Relaxed point defects in ZrV2O7 (Pa-3)

Each is one defect in a periodic cell, named by the atoms that it adds and removes. Nearby atoms may have rearranged, and its site needn't be the most stable one. Unless it was free, the lattice is the bulk crystal's, which may come from another functional.

V in place of one O atom (O55V17Zr8, charge +7), loosely relaxed in r2SCAN:
80
Lattice="8.9144 8.9144 0 8.9144 0 -8.9144 0 8.9144 -8.9144" pbc="T T T"
O 9.588 8.372 -15.962
O 12.134 12.995 -16.015
V 9.916 7.871 -14.367
V 12.447 12.539 -14.262
O 9.701 6.215 -14.136
O 12.818 10.96 -14.016
O 10.773 12.947 -14
O 11.474 8.322 -13.915
O 13.495 13.628 -13.483
Zr 13.351 8.92 -13.305
Zr 4.551 9.014 -13.27
O 8.761 8.696 -13.246
Zr 8.75 13.064 -13.235
O 6.326 10.043 -13.093
O 16.178 14.152 -12.673
O 5.354 7.264 -12.401
V 7.828 9.838 -12.38
O 8.667 11.382 -12.347
V 14.574 14.519 -12.278
O 9.76 14.702 -12.208
O 12.6 9.495 -11.466
O 3.681 9.679 -11.518
O 9.873 4.945 -11.439
O 7.609 9.386 -10.755
O 14.208 13.94 -10.74
V 9.873 14.561 -10.26
V 9.892 5.64 -9.944
O 9.309 7.181 -9.916
V 3.427 10.039 -9.869
V 12.242 9.998 -9.876
O 11.443 14.313 -9.785
O 9.399 16.057 -9.771
O 12.622 11.649 -9.723
O 3.665 11.719 -9.578
O 10.589 9.646 -9.485
O 8.834 13.401 -9.487
O 1.846 9.666 -9.383
Zr 8.652 9.098 -9.113
Zr 8.856 0.029 -8.875
O 4.624 9.115 -8.95
Zr 13.211 13.497 -8.94
O 13.255 9.088 -8.768
O 11.269 5.466 -8.744
O 9.045 4.681 -8.62
O 8.17 1.991 -8.392
O 15.912 8.288 -8.263
O 6.266 12.71 -8.327
O 4.925 6.415 -8.181
O 13.846 6.379 -8.219
O 8.332 10.904 -8.214
O 6.238 3.896 -8.146
O 7.208 8.117 -8.095
V 7.956 12.546 -8.101
V 7.82 3.522 -7.921
V 5.479 7.999 -7.879
V 14.284 7.99 -7.848
O 3.529 3.9 -7.177
V 10.437 4.815 -7.132
O 8.329 13.063 -6.549
O 8.746 3.883 -6.39
O 10.136 6.256 -6.262
O 5.108 8.467 -6.305
O 13.988 8.226 -6.195
V 3.402 3.323 -5.582
O 3.795 1.677 -5.43
O 1.843 3.542 -5.006
O 4.48 4.314 -4.562
Zr 8.972 13.311 -4.56
V 10.129 7.111 -4.545
O 11.621 7.702 -4.36
O 9.025 8.367 -4.444
O 7.081 5.111 -4.029
O 6.396 9.541 -3.962
O 8.453 11.352 -3.951
O 4.953 6.986 -3.845
V 5.398 5.397 -3.588
V 8.01 9.767 -3.565
O 5.102 5.039 -1.945
O 8.244 9.45 -1.936
Zr 4.548 4.549 -0.093

V in place of one O atom (O55V17Zr8, charge +2, atomic moments summing to 2.7 μB), loosely relaxed in r2SCAN:
80
Lattice="8.9144 8.9144 0 8.9144 0 -8.9144 0 8.9144 -8.9144" pbc="T T T"
Zr 8.951 8.994 -17.777
O 9.687 8.306 -15.975
O 12.632 13.172 -15.778
V 10.007 7.833 -14.374
V 12.605 12.508 -14.212
O 9.537 6.222 -14.136
O 11.661 8.073 -14.064
O 13.17 10.924 -14.085
Zr 8.904 13.338 -13.383
O 9.076 8.835 -13.26
O 11.091 12.674 -13.329
O 13.868 15.79 -13.069
O 6.382 9.568 -12.898
O 15.869 13.776 -12.886
O 8.441 11.488 -12.618
V 14.257 14.212 -12.627
V 7.965 9.864 -12.36
O 12.343 9.415 -11.662
O 9.594 4.964 -11.502
O 3.819 9.495 -11.516
V 11.773 13.231 -11.479
O 9.884 13.893 -11.502
O 13.63 13.897 -11.01
O 8.07 9.497 -10.718
O 12.446 11.793 -10.211
V 12.232 10.049 -10.111
V 9.877 5.514 -9.928
V 3.521 9.968 -9.906
O 9.522 7.158 -9.823
V 9.784 14.405 -9.832
O 9.34 16.004 -9.687
O 3.871 11.598 -9.612
O 11.478 5.235 -9.469
O 1.913 9.648 -9.475
O 10.697 9.768 -9.473
O 11.47 14.142 -9.546
O 13.443 9.322 -9.087
O 8.8 13.262 -8.981
Zr 4.459 4.447 -8.865
Zr 8.898 8.903 -8.889
O 4.566 8.978 -8.861
O 8.807 4.632 -8.818
Zr 13.32 4.571 -8.842
O 6.241 3.574 -8.465
O 13.837 6.533 -8.365
O 7.117 7.939 -8.373
O 15.973 8.294 -8.36
O 4.95 6.254 -8.181
O 6.18 12.626 -8.205
O 8.478 1.948 -8.09
V 14.321 8.133 -8.056
O 8.161 10.647 -8.058
V 7.863 3.5 -7.892
V 5.506 7.867 -7.901
V 7.802 12.292 -7.869
O 3.614 3.793 -7.176
O 9.722 8.304 -7.083
O 14.018 8.536 -6.449
O 5.37 8.305 -6.27
O 8.189 12.784 -6.312
O 8.025 3.913 -6.246
V 3.531 3.484 -5.475
V 9.935 7.799 -5.477
O 9.687 6.111 -5.342
O 3.965 1.884 -5.199
O 1.953 3.718 -4.95
O 11.489 8.192 -4.947
O 4.641 4.541 -4.585
Zr 4.527 8.917 -4.48
Zr 13.394 8.912 -4.497
O 8.762 8.598 -4.431
Zr 8.941 13.286 -4.447
O 8.531 11.357 -3.821
O 7.255 5.299 -3.726
O 6.275 9.714 -3.735
O 5.12 7.118 -3.6
V 5.565 5.497 -3.41
V 7.943 9.817 -3.439
O 5.225 4.99 -1.843
O 8.217 9.524 -1.798

V in place of one O atom (O55V17Zr8, charge +4, atomic moments summing to 2.7 μB), loosely relaxed in r2SCAN:
80
Lattice="8.9144 8.9144 0 8.9144 0 -8.9144 0 8.9144 -8.9144" pbc="T T T"
O 12.132 13.103 -16.082
O 9.616 8.396 -15.968
V 9.888 7.951 -14.356
V 12.397 12.454 -14.42
O 12.958 10.893 -14.295
O 9.484 6.34 -14.069
O 10.693 12.558 -14.001
O 11.494 8.262 -13.939
O 13.272 13.61 -13.492
O 8.843 9.012 -13.339
Zr 13.351 8.973 -13.342
Zr 8.717 13.26 -13.228
O 6.24 9.971 -13.041
O 15.979 14.016 -12.881
O 5.308 7.23 -12.538
V 7.773 9.962 -12.385
V 14.428 14.472 -12.399
O 8.361 11.6 -12.274
O 9.797 14.641 -11.996
O 12.502 9.645 -11.577
O 9.567 4.938 -11.507
O 3.706 9.576 -11.487
O 7.698 9.325 -10.801
O 14.117 13.967 -10.819
V 9.895 14.523 -10.134
V 10.033 5.561 -10.018
V 3.479 9.997 -9.855
V 12.267 9.988 -9.927
O 11.695 5.481 -9.784
O 9.468 7.136 -9.729
O 9.443 16.038 -9.651
O 12.725 11.6 -9.646
O 3.8 11.651 -9.623
O 11.464 14.234 -9.647
O 10.625 9.72 -9.493
O 1.884 9.676 -9.366
O 8.817 13.354 -9.423
Zr 8.722 8.991 -9.157
Zr 4.407 4.554 -8.959
O 13.282 8.923 -8.967
Zr 8.88 0.071 -8.885
O 4.659 9.087 -8.893
O 9.382 4.534 -8.614
O 6.41 4.001 -8.468
O 8.237 1.967 -8.274
O 15.945 8.252 -8.311
O 6.257 12.622 -8.31
O 4.96 6.4 -8.19
O 8.33 10.799 -8.231
O 13.938 6.32 -8.091
O 7.241 8.075 -8.11
V 7.933 12.443 -8.094
V 7.94 3.571 -7.984
V 5.532 7.961 -7.856
V 14.321 7.965 -7.9
O 3.773 3.918 -7.105
V 10.239 4.601 -6.783
O 8.327 12.981 -6.552
O 8.318 3.876 -6.289
O 5.2 8.351 -6.252
O 14.002 8.393 -6.293
O 9.716 6.051 -5.718
V 3.474 3.433 -5.504
O 3.715 1.763 -5.299
O 1.889 3.789 -5.085
Zr 8.921 13.322 -4.552
O 11.599 7.726 -4.541
Zr 4.429 0.046 -4.416
O 4.537 4.367 -4.417
V 10.049 7.154 -4.371
O 8.879 8.441 -4.319
O 7.101 5.43 -4.036
O 8.497 11.344 -3.977
O 6.325 9.633 -3.877
O 4.865 7.084 -3.645
V 5.451 5.52 -3.485
V 7.97 9.795 -3.518
O 5.421 5.049 -1.858
O 8.214 9.535 -1.865
Zr 4.517 4.563 -0.102

V in place of one O atom (O55V17Zr8, charge +6, atomic moments summing to 0.9 μB), loosely relaxed in r2SCAN:
80
Lattice="8.9144 8.9144 0 8.9144 0 -8.9144 0 8.9144 -8.9144" pbc="T T T"
O 11.987 13.166 -16.076
O 9.599 8.383 -15.967
V 9.893 7.948 -14.353
V 12.38 12.491 -14.408
O 12.904 10.939 -14.284
O 9.51 6.338 -14.052
O 10.653 12.663 -14.01
O 11.496 8.28 -13.949
O 13.257 13.611 -13.493
Zr 13.342 8.95 -13.332
O 8.862 9.007 -13.312
Zr 8.651 13.108 -13.15
O 6.267 9.966 -13.038
O 15.973 14.045 -12.895
O 5.277 7.235 -12.503
V 14.438 14.486 -12.373
V 7.775 9.885 -12.324
O 8.356 11.536 -12.118
O 9.779 14.632 -12.116
O 12.54 9.652 -11.573
O 9.537 4.933 -11.487
O 3.701 9.629 -11.469
O 7.665 9.196 -10.779
O 14.146 13.948 -10.805
V 9.906 14.53 -10.183
V 10.063 5.563 -10.027
V 12.268 9.992 -9.922
O 11.726 5.487 -9.849
V 3.453 10.002 -9.824
O 9.491 7.115 -9.686
O 11.472 14.27 -9.69
O 9.423 16.046 -9.742
O 12.719 11.608 -9.635
O 10.62 9.712 -9.522
O 3.773 11.656 -9.532
O 8.844 13.378 -9.464
O 1.854 9.665 -9.357
Zr 8.728 8.981 -9.123
Zr 8.855 0.027 -8.871
Zr 4.386 4.563 -8.95
O 13.264 8.928 -8.939
O 4.632 9.063 -8.894
O 9.461 4.552 -8.52
O 6.441 4.025 -8.418
O 8.214 1.98 -8.341
O 15.914 8.26 -8.256
O 8.339 10.82 -8.26
O 6.276 12.644 -8.334
O 4.977 6.385 -8.169
O 13.898 6.305 -8.104
O 7.241 8.086 -8.077
V 7.949 12.462 -8.11
V 7.962 3.566 -8.001
V 14.279 7.951 -7.871
V 5.526 7.962 -7.849
O 3.75 3.914 -7.11
V 10.231 4.694 -6.748
O 8.333 12.99 -6.564
O 8.487 3.841 -6.297
O 13.908 8.335 -6.258
O 5.184 8.373 -6.25
O 9.906 6.232 -5.994
V 3.45 3.421 -5.514
O 3.711 1.754 -5.304
O 1.869 3.765 -5.086
Zr 8.918 13.338 -4.563
Zr 4.466 0.095 -4.373
O 4.517 4.366 -4.428
V 10.041 7.125 -4.401
O 11.547 7.725 -4.33
O 8.929 8.376 -4.308
O 7.114 5.376 -4.174
O 8.491 11.354 -3.951
O 6.348 9.63 -3.922
O 4.89 7.069 -3.667
V 5.472 5.503 -3.548
V 7.964 9.813 -3.513
O 5.504 5.016 -1.921
O 8.19 9.517 -1.876
Zr 4.565 4.576 -0.199
